Relaxed structures from a DFT study of a free-standing (111) film of 2 cation layers cut from monoclinic (P21/c) ZrO2; in-plane lattice relaxed, with areas as cut, bare

They can include metastable forms, forms that only their symmetry keeps from distorting, and reference structures, such as a clean host or a free molecule. Many lattices were held, and may come from another functional. Learned potentials proposed many of the starting structures, and made any amorphous part.

A film (16 O and 8 Zr atoms), relaxed in r2SCAN+rVV10 with the lattice free:
24
Lattice="6.8168 -0.2712 0 -3.1793 6.0426 0 0 0 18.8" pbc="T T F"
O 2.951 1.73 6.982
O -0.458 1.865 6.982
O 1.361 4.754 6.981
O -2.048 4.889 6.981
Zr 4.617 0.679 7.868
Zr 1.209 0.814 7.868
Zr 3.028 3.7 7.868
Zr -0.381 3.836 7.868
O 4.693 2.649 8.685
O 1.284 2.785 8.685
O 3.103 5.668 8.687
O -0.305 5.803 8.687
O 4.619 0.681 10.112
O 1.211 0.817 10.113
O 3.03 3.7 10.114
O -0.378 3.836 10.115
Zr 4.695 2.647 10.932
Zr 1.286 2.784 10.932
Zr 3.105 5.67 10.932
Zr -0.303 5.805 10.932
O 2.954 1.732 11.819
O -0.455 1.867 11.819
O 1.364 4.755 11.818
O -2.044 4.89 11.817
